Relaxed crystal structures

Mn2Ir (Pnma), relaxed in r2SCAN:
{"group": "Pnma", "cell": {"a": 4.806, "b": 4.311, "c": 8.175}, "sites": [["Ir", "4c", 0.1958, 0.25, 0.1599], ["Mn", "4c", 0.1788, 0.25, 0.4829], ["Mn", "4c", 0.135, 0.25, 0.8283]]}

Mn2Os (Pnma), relaxed in r2SCAN:
{"group": "Pnma", "cell": {"a": 4.704, "b": 4.302, "c": 8.087}, "sites": [["Os", "4c", 0.1879, 0.25, 0.1717], ["Mn", "4c", 0.1739, 0.25, 0.5], ["Mn", "4c", 0.1552, 0.25, 0.8382]]}

Mn2Ru (Pnma), relaxed in r2SCAN:
{"group": "Pnma", "cell": {"a": 4.746, "b": 4.276, "c": 8.123}, "sites": [["Ru", "4c", 0.1897, 0.25, 0.1667], ["Mn", "4c", 0.176, 0.25, 0.493], ["Mn", "4c", 0.1547, 0.25, 0.8339]]}

Mn2Pt (Pnma), relaxed in r2SCAN:
{"group": "Pnma", "cell": {"a": 4.917, "b": 4.41, "c": 8.215}, "sites": [["Pt", "4c", 0.1923, 0.25, 0.1546], ["Mn", "4c", 0.1859, 0.25, 0.4796], ["Mn", "4c", 0.1312, 0.25, 0.8241]]}

TcMn2 (Cmcm), relaxed in r2SCAN:
{"group": "Cmcm", "cell": {"a": 4.201, "b": 9.743, "c": 4.103}, "sites": [["Tc", "4c", 0, 0.08, 0.25], ["Mn", "4c", 0, 0.417, 0.25], ["Mn", "4c", 0, 0.7477, 0.25]]}

Mn2Os (Cmcm), relaxed in r2SCAN:
{"group": "Cmcm", "cell": {"a": 3.748, "b": 11.353, "c": 3.794}, "sites": [["Os", "4c", 0, 0.0816, 0.25], ["Mn", "4c", 0, 0.42, 0.25], ["Mn", "4c", 0, 0.7474, 0.25]]}

Mn2Os (I4/mmm), relaxed in r2SCAN:
{"group": "I4/mmm", "cell": {"a": 2.733, "c": 10.995}, "sites": [["Os", "2a", 0, 0, 0], ["Mn", "4e", 0, 0, 0.3378]]}
